Relaxed structures: I-42d CdGeAs2(100) on Fd-3m ZnGa2O4(100)

1 cell of CdGeAs2(100) on 2 of ZnGa2O4(100), with [010] along [011]; the film is strained by +4.5% and −1.3% in the plane and −1.7% along its normal. The learned potential PET-MAD placed the film on the substrate, for up to three pairs of terminations. DFT then relaxed up to 6 Å on each side of the interface, with the rest of the substrate held and the rest of the film rigid, and the same atoms of each slab alone.

The interface (32 As, 16 Cd, 36 Ga, 16 Ge, 72 O and 18 Zn atoms), relaxed in r2SCAN+rVV10:
190
Lattice="5.8848 0 0 0 11.7696 0 0 0 56" pbc="T T F"
O 1.332 3.342 6.527
O 1.332 9.227 6.527
O 4.409 5.254 6.915
O 4.409 11.139 6.915
Ga 5.814 4.226 6.999
Ga 5.814 10.111 6.999
Zn 2.412 2.984 7.995
Zn 2.412 8.868 7.995
Ga 4.343 5.882 8.716
Ga 4.343 11.767 8.716
O 5.83 1.241 8.844
O 5.83 7.126 8.844
O 2.846 1.336 8.933
O 0.041 4.487 8.931
O 2.846 7.221 8.933
O 0.041 10.371 8.931
O 2.821 4.586 9.07
O 2.821 10.471 9.07
Ga 1.335 0.024 9.161
Ga 1.335 5.909 9.161
Zn 5.871 2.815 9.997
Zn 5.871 8.7 9.997
O 4.246 0.009 10.876
O 4.246 5.894 10.876
O 1.597 0.03 11.039
Ga 2.969 1.47 11.028
Ga 2.954 4.426 11.029
O 1.597 5.915 11.039
Ga 2.969 7.355 11.028
Ga 2.954 10.311 11.029
O 1.618 2.926 11.113
O 4.271 2.94 11.112
O 1.618 8.811 11.113
O 4.271 8.825 11.112
Zn 5.804 0 12.073
Zn 5.804 5.884 12.073
O 2.942 1.605 13.008
O 2.942 4.279 13.008
O 2.942 7.49 13.008
O 2.942 10.164 13.008
Ga 1.471 2.942 13.103
Ga 4.414 2.942 13.103
Ga 1.471 8.827 13.103
Ga 4.414 8.827 13.103
O 0 1.605 13.198
O 0 4.279 13.198
O 0 7.49 13.198
O 0 10.164 13.198
Zn 2.942 0 14.143
Zn 2.942 5.885 14.143
O 1.337 2.942 15.088
O 4.548 2.942 15.088
O 1.337 8.827 15.088
O 4.548 8.827 15.088
Ga 0 1.471 15.183
Ga 0 4.414 15.183
Ga 0 7.356 15.183
Ga 0 10.298 15.183
O 1.337 0 15.278
O 4.548 0 15.278
O 1.337 5.885 15.278
O 4.548 5.885 15.278
Zn 2.942 2.942 16.224
Zn 2.942 8.827 16.224
O 0 1.337 17.169
O 0 4.548 17.169
O 0 7.222 17.169
O 0 10.433 17.169
Ga 1.471 0 17.264
Ga 4.414 0 17.264
Ga 1.471 5.885 17.264
Ga 4.414 5.885 17.264
O 2.942 1.337 17.359
O 2.942 4.548 17.359
O 2.942 7.222 17.359
O 2.942 10.433 17.359
Zn 0 2.942 18.304
Zn 0 8.827 18.304
O 1.605 0 19.249
O 4.279 0 19.249
O 1.605 5.885 19.249
O 4.279 5.885 19.249
Ga 2.942 1.471 19.344
Ga 2.942 4.414 19.344
Ga 2.942 7.356 19.344
Ga 2.942 10.298 19.344
O 1.605 2.942 19.439
O 4.279 2.942 19.439
O 1.605 8.827 19.439
O 4.279 8.827 19.439
Zn 0.002 5.842 20.403
Zn 5.881 11.697 20.371
O 2.948 1.632 21.308
O 2.954 4.291 21.344
O 2.934 10.135 21.324
O 5.874 1.609 21.39
Ga 1.464 2.973 21.399
Ga 4.422 2.973 21.408
O 2.949 7.491 21.355
Ga 1.448 8.837 21.432
Ga 4.435 8.819 21.412
O 0.022 7.463 21.509
O 5.876 10.136 21.539
O 0.004 4.263 21.58
Zn 2.968 11.764 22.374
Zn 3.065 5.876 22.534
Ga 0 1.334 23.269
O 1.314 2.8 23.333
O 1.247 8.804 23.449
O 4.555 8.778 23.404
O 4.557 0.036 23.458
O 4.557 2.843 23.462
Ga 0.022 7.246 23.457
O 4.695 5.824 23.611
O 1.377 11.735 23.558
Ga 5.869 4.313 23.714
Ga 5.742 10.329 23.708
O 1.495 5.936 23.756
Zn 2.933 2.446 24.369
Zn 2.914 8.77 24.356
O 0.498 4.124 25.523
Ga 1.745 11.511 25.483
O 0.009 10.893 25.586
Ga 1.548 5.627 25.687
O 2.319 1.455 25.838
As 5.843 7.333 26.345
O 3.098 4.938 26.447
As 3.072 9.724 26.454
Cd 1.414 2.874 27.236
Cd 4.691 11.575 27.386
Ge 4.258 5.782 27.543
Ge 1.465 8.602 27.811
As 5.658 4.17 28.841
As 3.034 1.343 28.992
As 2.932 7.131 29.077
As 0.217 10.203 29.122
Ge 4.469 2.722 30.427
Ge 1.63 11.643 30.448
Cd 1.401 5.525 30.452
Cd 4.499 8.657 30.501
As 0.091 1.286 31.754
As 3.193 4.23 31.916
As 2.87 10.113 31.912
As 0.095 7.173 32.072
Cd 1.562 2.756 33.379
Ge 4.507 5.702 33.375
Ge 1.563 8.643 33.38
Cd 4.505 11.581 33.376
As 3.034 7.17 34.684
As 5.813 4.228 34.842
As 0.251 10.115 34.846
As 3.037 1.288 35.003
Ge 4.505 2.758 36.31
Cd 1.563 5.696 36.306
Cd 4.505 8.641 36.309
Ge 1.564 11.587 36.305
As 0.091 1.286 37.615
As 3.193 4.23 37.776
As 2.87 10.113 37.773
As 0.095 7.173 37.933
Cd 1.562 2.756 39.239
Ge 4.507 5.702 39.236
Ge 1.563 8.643 39.24
Cd 4.505 11.581 39.236
As 3.034 7.17 40.545
As 5.813 4.228 40.703
As 0.251 10.115 40.707
As 3.037 1.288 40.864
Ge 4.505 2.758 42.171
Cd 1.563 5.696 42.167
Cd 4.505 8.641 42.17
Ge 1.564 11.587 42.166
As 0.091 1.286 43.475
As 3.193 4.23 43.637
As 2.87 10.113 43.633
As 0.095 7.173 43.794
Cd 4.677 11.431 44.983
Cd 1.452 2.873 45.118
Ge 4.495 5.747 45.118
Ge 1.517 8.624 45.151
As 3.196 1.284 46.313
As 3.05 7.229 46.535
As 5.682 4.302 46.675
As 0.375 10.188 46.674
Cd 3.895 9.565 47.68
Cd 1.993 5.129 47.819
Ge 4.538 2.494 47.935
Ge 2.082 11.575 47.885
As 0.815 1.516 49.284
As 2.642 3.192 49.491

The strained slab of I-42d CdGeAs2(100) alone (32 As, 16 Cd and 16 Ge atoms), relaxed in r2SCAN+rVV10:
64
Lattice="5.8848 0 0 0 11.7696 0 0 0 38.4" pbc="T T F"
As 3.401 9.095 7.486
As 5.259 7.429 7.707
Ge 4.002 5.692 9.106
Ge 1.523 8.409 9.052
Cd 4.075 11.017 9.146
Cd 2.174 3.69 9.253
As 5.689 4.277 10.294
As 0.37 10.19 10.329
As 3.015 1.345 10.428
As 2.855 7.161 10.656
Ge 4.534 2.741 11.836
Cd 4.595 8.747 11.847
Ge 1.57 11.655 11.858
Cd 1.36 5.533 11.982
As 0.086 1.3 13.181
As 3.188 4.245 13.342
As 2.865 10.128 13.339
As 0.089 7.188 13.499
Cd 1.556 2.771 14.805
Ge 4.501 5.717 14.802
Ge 1.557 8.658 14.806
Cd 4.5 11.596 14.802
As 3.028 7.185 16.111
As 5.807 4.243 16.269
As 0.245 10.13 16.273
As 3.032 1.303 16.43
Ge 4.499 2.773 17.737
Cd 1.557 5.711 17.733
Cd 4.499 8.656 17.736
Ge 1.558 11.602 17.732
As 0.086 1.3 19.041
As 3.188 4.245 19.203
As 2.865 10.128 19.2
As 0.089 7.188 19.36
Cd 1.556 2.771 20.666
Ge 4.501 5.717 20.663
Ge 1.557 8.658 20.667
Cd 4.5 11.596 20.663
As 3.028 7.185 21.972
As 5.807 4.243 22.13
As 0.245 10.13 22.134
As 3.032 1.303 22.29
Ge 4.499 2.773 23.598
Cd 1.557 5.711 23.594
Cd 4.499 8.656 23.597
Ge 1.558 11.602 23.593
As 0.086 1.3 24.902
As 3.188 4.245 25.064
As 2.865 10.128 25.06
As 0.089 7.188 25.221
Cd 4.671 11.446 26.409
Cd 1.446 2.888 26.544
Ge 4.489 5.761 26.544
Ge 1.511 8.639 26.578
As 3.19 1.298 27.739
As 3.044 7.244 27.962
As 5.676 4.317 28.101
As 0.369 10.203 28.101
Cd 3.89 9.58 29.107
Cd 1.988 5.144 29.245
Ge 2.076 11.59 29.312
Ge 4.532 2.509 29.362
As 0.809 1.532 30.711
As 2.636 3.207 30.917

The interface (32 As, 16 Cd, 36 Ga, 16 Ge, 72 O and 18 Zn atoms), relaxed in r2SCAN+rVV10:
190
Lattice="5.8848 0 0 0 11.7696 0 0 0 56" pbc="T T F"
O 1.332 3.342 7.23
O 1.332 9.227 7.23
O 4.409 5.254 7.619
O 4.409 11.139 7.619
Ga 5.814 4.226 7.702
Ga 5.814 10.111 7.702
Zn 2.412 2.984 8.698
Zn 2.412 8.868 8.698
Ga 4.343 5.882 9.419
Ga 4.343 11.767 9.419
O 5.83 1.241 9.548
O 5.83 7.126 9.548
O 2.846 1.336 9.636
O 0.041 4.487 9.634
O 2.846 7.221 9.636
O 0.041 10.371 9.634
O 2.821 4.586 9.774
O 2.821 10.471 9.774
Ga 1.335 0.024 9.864
Ga 1.335 5.909 9.864
Zn 5.871 2.815 10.701
Zn 5.871 8.7 10.701
O 4.246 0.009 11.58
O 4.246 5.894 11.58
O 1.597 0.03 11.742
Ga 2.969 1.47 11.731
Ga 2.954 4.426 11.732
O 1.597 5.915 11.742
Ga 2.969 7.355 11.731
Ga 2.954 10.311 11.732
O 1.618 2.926 11.816
O 4.271 2.94 11.816
O 1.618 8.811 11.816
O 4.271 8.825 11.816
Zn 5.804 0 12.776
Zn 5.804 5.884 12.776
O 2.942 1.605 13.711
O 2.942 4.279 13.711
O 2.942 7.49 13.711
O 2.942 10.164 13.711
Ga 1.471 2.942 13.806
Ga 4.414 2.942 13.806
Ga 1.471 8.827 13.806
Ga 4.414 8.827 13.806
O 0 1.605 13.901
O 0 4.279 13.901
O 0 7.49 13.901
O 0 10.164 13.901
Zn 2.942 0 14.846
Zn 2.942 5.885 14.846
O 1.337 2.942 15.792
O 4.548 2.942 15.792
O 1.337 8.827 15.792
O 4.548 8.827 15.792
Ga 0 1.471 15.887
Ga 0 4.414 15.887
Ga 0 7.356 15.887
Ga 0 10.298 15.887
O 1.337 0 15.982
O 4.548 0 15.982
O 1.337 5.885 15.982
O 4.548 5.885 15.982
Zn 2.942 2.942 16.927
Zn 2.942 8.827 16.927
O 0 1.337 17.872
O 0 4.548 17.872
O 0 7.222 17.872
O 0 10.433 17.872
Ga 1.471 0 17.967
Ga 4.414 0 17.967
Ga 1.471 5.885 17.967
Ga 4.414 5.885 17.967
O 2.942 1.337 18.062
O 2.942 4.548 18.062
O 2.942 7.222 18.062
O 2.942 10.433 18.062
Zn 0 2.942 19.007
Zn 0 8.827 19.007
O 1.605 0 19.953
O 4.279 0 19.953
Ga 2.942 1.471 20.048
Ga 2.942 4.414 20.048
O 1.605 5.885 19.953
O 4.279 5.885 19.953
Ga 2.942 7.356 20.048
Ga 2.942 10.298 20.048
O 1.605 2.942 20.143
O 4.279 2.942 20.143
O 1.605 8.827 20.143
O 4.279 8.827 20.143
Zn 0.003 5.819 21.084
Zn 5.883 11.723 21.074
O 2.959 1.61 22.029
O 2.958 4.272 22.046
O 2.938 7.501 22.031
O 2.929 10.163 22.039
O 0.02 1.605 22.146
Ga 1.496 2.944 22.13
Ga 4.425 2.954 22.123
O 5.874 7.505 22.108
Ga 1.472 8.831 22.136
Ga 4.398 8.841 22.1
O 0.002 10.133 22.238
O 0.028 4.228 22.26
Zn 2.973 0.003 23.166
Zn 3.017 5.892 23.194
Ga 5.878 1.372 24.038
Ga 5.813 7.261 23.986
O 1.365 2.805 24.141
O 4.512 8.754 24.122
O 4.572 2.863 24.183
O 4.649 5.821 24.197
O 1.33 5.944 24.198
O 1.265 8.764 24.173
O 4.62 11.764 24.152
Ga 0.002 4.36 24.313
Ga 5.786 10.256 24.254
O 1.356 11.733 24.337
Zn 2.954 2.582 25.294
Zn 2.934 8.53 25.325
Ga 1.493 5.973 26.127
O 0.401 4.484 26.16
O 3.066 6.823 26.186
O 5.823 10.58 26.185
Ga 1.621 11.515 26.233
O 3.11 0.913 26.283
Ge 4.467 11.582 27.004
Cd 4.529 5.527 27.183
As 2.924 9.843 27.514
As 0.123 1.401 27.808
As 2.771 3.712 27.955
As 0.484 7.283 27.98
Ge 4.524 2.652 29.328
Ge 1.466 5.472 29.299
Cd 4.317 8.329 29.299
Cd 1.5 11.423 29.369
As 3.248 1.068 30.745
As 0.091 4.021 30.685
As 2.827 6.858 30.817
As 0.026 9.843 30.885
Cd 1.555 2.512 32.233
Cd 4.498 5.457 32.236
Ge 1.554 8.403 32.233
Ge 4.497 11.344 32.237
As 3.026 9.871 33.542
As 5.809 1.046 33.704
As 0.247 6.929 33.7
As 3.023 3.989 33.861
Ge 4.496 2.518 35.163
Ge 1.555 5.459 35.168
Cd 4.497 8.397 35.164
Cd 1.556 11.342 35.167
As 0.084 3.987 36.472
As 3.19 1.044 36.63
As 2.867 6.931 36.634
As 0.08 9.874 36.791
Cd 1.555 2.512 38.094
Cd 4.498 5.457 38.097
Ge 1.554 8.403 38.094
Ge 4.497 11.344 38.098
As 3.026 9.871 39.403
As 5.809 1.046 39.564
As 0.247 6.929 39.561
As 3.023 3.989 39.721
Ge 4.496 2.518 41.024
Ge 1.555 5.459 41.029
Cd 4.497 8.397 41.025
Cd 1.556 11.342 41.028
As 0.084 3.987 42.333
As 3.19 1.044 42.491
As 2.867 6.931 42.495
As 0.08 9.874 42.652
Cd 1.555 2.512 43.955
Cd 4.498 5.457 43.958
Ge 1.554 8.403 43.954
Ge 4.497 11.344 43.959
As 3.011 9.889 45.295
As 5.824 1.042 45.431
As 0.243 6.938 45.409
As 3.025 3.962 45.498
Ge 1.529 5.366 46.806
Ge 4.44 2.504 46.88
Cd 4.464 8.389 46.917
Cd 1.667 11.479 46.99
As 5.676 4.241 48.179
As 2.895 6.677 48.426
Ge 1.288 8.337 48.389
As 3.501 0.955 48.512
As 5.807 10.052 48.678
Cd 1.596 2.561 48.767

The strained slab of I-42d CdGeAs2(100) alone (32 As, 16 Cd and 16 Ge atoms), relaxed in r2SCAN+rVV10:
64
Lattice="5.8848 0 0 0 11.7696 0 0 0 34.56" pbc="T T F"
Cd 4.548 5.404 6.587
As 2.865 9.676 6.646
As 5.834 1.29 6.944
As 0.553 7.019 6.86
Ge 4.252 11.38 6.905
As 2.739 3.739 7.197
Cd 4.596 8.268 8.389
Ge 1.496 5.481 8.499
Cd 1.571 11.363 8.47
Ge 4.467 2.604 8.579
As 0.082 4.018 9.872
As 2.873 6.94 9.949
As 3.187 1.062 9.983
As 0.072 9.865 10.075
Cd 1.555 2.522 11.42
Cd 4.498 5.466 11.423
Ge 1.553 8.412 11.419
Ge 4.497 11.354 11.424
As 3.026 9.881 12.728
As 5.809 1.056 12.89
As 0.247 6.939 12.886
As 3.022 3.999 13.047
Ge 4.496 2.528 14.35
Ge 1.555 5.469 14.354
Cd 4.497 8.406 14.35
Cd 1.555 11.351 14.353
As 0.084 3.996 15.659
As 3.189 1.054 15.817
As 2.867 6.941 15.82
As 0.08 9.883 15.977
Cd 1.555 2.522 17.28
Cd 4.498 5.466 17.283
Ge 1.553 8.412 17.28
Ge 4.497 11.354 17.285
As 3.026 9.881 18.589
As 0.247 6.939 18.747
As 5.809 1.056 18.751
As 3.022 3.999 18.908
Ge 4.496 2.528 20.21
Ge 1.555 5.469 20.215
Cd 4.497 8.406 20.211
Cd 1.555 11.351 20.214
As 0.084 3.996 21.519
As 3.189 1.054 21.678
As 2.867 6.941 21.681
As 0.08 9.883 21.838
Cd 1.555 2.522 23.141
Cd 4.498 5.466 23.144
Ge 1.553 8.412 23.141
Ge 4.497 11.354 23.145
As 3.011 9.898 24.481
As 5.823 1.051 24.617
As 0.243 6.948 24.595
As 3.024 3.972 24.685
Ge 1.529 5.375 25.993
Ge 4.44 2.514 26.066
Cd 4.464 8.399 26.104
Cd 1.667 11.488 26.177
As 5.675 4.25 27.366
As 2.895 6.687 27.612
Ge 1.287 8.347 27.576
As 3.5 0.964 27.698
As 5.806 10.061 27.865
Cd 1.596 2.571 27.954

The interface (32 As, 16 Cd, 36 Ga, 16 Ge, 72 O and 18 Zn atoms), relaxed in r2SCAN+rVV10:
190
Lattice="5.8848 0 0 0 11.7696 0 0 0 56" pbc="T T F"
O 1.43 2.676 6.913
O 4.224 3.878 6.932
O 1.43 8.561 6.913
O 4.224 9.763 6.932
Ga 5.842 3.439 7.276
Ga 5.842 9.324 7.276
Zn 2.922 2.997 7.968
Zn 2.922 8.882 7.968
O 0.058 4.543 9.022
O 0.058 10.428 9.022
O 5.827 1.24 9.07
O 5.827 7.125 9.07
O 2.95 1.308 9.195
Ga 4.431 5.833 9.219
O 2.95 7.192 9.195
Ga 4.431 11.718 9.219
Ga 1.42 0.058 9.273
O 2.896 4.616 9.277
Ga 1.42 5.943 9.273
O 2.896 10.501 9.277
Zn 0.006 2.873 10.199
Zn 0.006 8.758 10.199
O 1.605 0.027 11.206
Ga 2.963 1.48 11.231
Ga 2.927 4.418 11.25
O 1.605 5.912 11.206
O 4.272 5.873 11.178
Ga 2.963 7.365 11.231
Ga 2.927 10.302 11.25
O 4.272 11.758 11.178
O 1.61 2.937 11.329
O 4.279 2.945 11.325
O 1.61 8.822 11.329
O 4.279 8.83 11.325
Zn 5.872 0.001 12.314
Zn 5.872 5.886 12.314
O 2.942 1.605 13.226
O 2.942 4.279 13.226
O 2.942 7.49 13.226
O 2.942 10.164 13.226
Ga 1.471 2.942 13.321
Ga 4.414 2.942 13.321
Ga 1.471 8.827 13.321
Ga 4.414 8.827 13.321
O 0 1.605 13.416
O 0 4.279 13.416
O 0 7.49 13.416
O 0 10.164 13.416
Zn 2.942 0 14.361
Zn 2.942 5.885 14.361
O 1.337 2.942 15.307
O 4.548 2.942 15.307
O 1.337 8.827 15.307
O 4.548 8.827 15.307
Ga 0 1.471 15.402
Ga 0 4.414 15.402
Ga 0 7.356 15.402
Ga 0 10.298 15.402
O 1.337 0 15.497
O 4.548 0 15.497
O 1.337 5.885 15.497
O 4.548 5.885 15.497
Zn 2.942 2.942 16.442
Zn 2.942 8.827 16.442
O 0 1.337 17.387
O 0 4.548 17.387
O 0 7.222 17.387
O 0 10.433 17.387
Ga 1.471 0 17.482
Ga 4.414 0 17.482
Ga 1.471 5.885 17.482
Ga 4.414 5.885 17.482
O 2.942 1.337 17.577
O 2.942 4.548 17.577
O 2.942 7.222 17.577
O 2.942 10.433 17.577
Zn 0 2.942 18.523
Zn 0 8.827 18.523
O 1.605 0 19.468
O 4.279 0 19.468
O 1.605 5.885 19.468
O 4.279 5.885 19.468
Ga 2.942 1.471 19.563
Ga 2.942 4.414 19.563
Ga 2.942 7.356 19.563
Ga 2.942 10.298 19.563
O 1.605 2.942 19.658
O 4.279 2.942 19.658
O 1.605 8.827 19.658
O 4.279 8.827 19.658
Zn 5.883 5.897 20.578
Zn 5.882 11.763 20.575
O 2.937 1.598 21.574
Ga 4.417 2.929 21.617
Ga 1.478 2.957 21.614
O 2.949 4.288 21.569
O 2.94 7.485 21.569
Ga 1.475 8.837 21.643
Ga 4.413 8.818 21.641
O 2.937 10.169 21.572
O 0.033 1.617 21.662
O 0.003 4.283 21.682
O 0.029 7.49 21.705
O 0.009 10.164 21.691
Zn 2.969 5.898 22.783
Zn 2.932 11.743 22.815
Ga 0.018 1.423 23.602
O 4.613 2.921 23.604
O 1.262 2.962 23.589
Ga 5.85 4.479 23.621
O 4.594 8.82 23.62
O 1.248 8.855 23.636
Ga 5.818 10.361 23.64
O 4.646 0.054 23.69
Ga 0.012 7.318 23.665
O 4.652 5.91 23.766
O 1.341 5.826 24.025
O 1.293 0.015 24.065
Zn 2.942 2.888 24.555
Zn 2.932 8.879 24.706
O 3.243 10.489 25.667
O 3.366 4.283 25.841
O 2.615 7.516 25.95
Ga 2.187 5.802 25.968
Ga 2.077 0.017 26.062
O 2.19 1.866 26.053
Ge 2.882 3.181 27.291
Cd 3.146 9.151 27.596
As 4.663 1.721 28.013
As 5.171 7.679 28.032
As 1.356 4.899 28.055
As 1.466 11.004 28.389
Cd 3.148 6.473 29.428
Ge 3.2 0.547 29.596
Ge 0.02 9.261 29.646
Cd 5.848 3.304 29.751
As 4.587 10.847 30.962
As 1.869 2.023 31.058
As 1.54 7.914 31.064
As 4.534 5.018 31.222
Cd 0.193 0.565 32.533
Ge 3.135 3.502 32.537
Ge 0.191 6.444 32.533
Cd 3.136 9.39 32.536
As 1.664 4.975 33.842
As 4.447 2.031 34.004
As 4.77 7.917 34
As 1.66 10.857 34.16
Ge 3.134 0.559 35.463
Cd 0.193 3.505 35.467
Cd 3.135 6.45 35.464
Ge 0.193 9.387 35.468
As 4.606 10.86 36.772
As 1.827 2.033 36.93
As 1.504 7.916 36.934
As 4.603 4.973 37.091
Cd 0.193 0.565 38.394
Ge 3.135 3.502 38.398
Ge 0.191 6.444 38.394
Cd 3.136 9.39 38.397
As 1.664 4.975 39.703
As 4.447 2.031 39.864
As 4.77 7.917 39.861
As 1.66 10.857 40.021
Ge 3.134 0.559 41.324
Cd 0.193 3.505 41.327
Cd 3.135 6.45 41.324
Ge 0.193 9.387 41.328
As 4.606 10.86 42.633
As 1.827 2.033 42.791
As 1.504 7.916 42.795
As 4.603 4.973 42.952
Cd 0.193 0.565 44.255
Ge 3.135 3.502 44.259
Ge 0.191 6.444 44.254
Cd 3.136 9.39 44.258
As 1.648 4.958 45.595
As 4.461 2.035 45.731
As 4.765 7.908 45.709
As 1.662 10.884 45.798
Ge 0.167 9.481 47.106
Ge 3.078 0.573 47.18
Cd 3.102 6.457 47.217
Cd 0.305 3.368 47.29
As 4.313 10.606 48.479
Ge 5.81 6.509 48.689
As 1.533 8.169 48.726
As 2.138 2.122 48.812
As 4.444 4.795 48.978
Cd 0.234 0.516 49.067
